Relaxed structures from a DFT study of gaseous SiEt(OMe); name: ethyl(methoxo)silicon

They can include metastable forms and fragments. An ion may have rearranged or come apart. Learned potentials proposed many of the starting structures.

The neutral form of SiEt(OMe) (3 C, 8 H, 1 O and 1 Si atoms, singlet), relaxed in ωB97X-D3(BJ):
13
pbc="F F F"
Si 0.385 -0.252 1.372
C -1.419 1.134 -0.519
C -1.071 0.88 0.949
H -1.655 0.192 -1.038
H -0.57 1.584 -1.056
H -2.285 1.808 -0.627
H -1.935 0.453 1.498
H -0.87 1.83 1.484
C 1.928 -1.561 -0.417
O 0.842 -0.684 -0.159
H 2.678 -1.042 -1.034
H 1.564 -2.44 -0.971
H 2.409 -1.902 0.518

The cation of SiEt(OMe) (3 C, 8 H, 1 O and 1 Si atoms, charge +1, doublet), relaxed in ωB97X-D3(BJ):
13
pbc="F F F"
Si 0.341 -0.107 1.281
C -1.431 1.179 -0.524
C -1.17 0.955 0.968
H -1.605 0.234 -1.056
H -0.6 1.708 -1.012
H -2.335 1.8 -0.627
H -1.988 0.418 1.485
H -1.003 1.885 1.54
C 2.022 -1.666 -0.43
O 0.96 -0.788 0.014
H 2.622 -1.11 -1.16
H 1.551 -2.535 -0.905
H 2.637 -1.975 0.425

The anion of SiEt(OMe) (3 C, 8 H, 1 O and 1 Si atoms, charge -1, doublet), relaxed in ωB97X-D3(BJ):
13
pbc="F F F"
Si 0.107 -0.65 1.247
C -1.728 0.953 -0.391
C -0.926 0.962 0.916
H -2.447 0.114 -0.403
H -1.054 0.808 -1.252
H -2.3 1.889 -0.563
H -1.602 1.107 1.781
H -0.23 1.824 0.917
C 2.059 -1.429 -0.454
O 1.103 -0.454 -0.178
H 2.622 -1.152 -1.368
H 1.604 -2.428 -0.626
H 2.793 -1.545 0.373
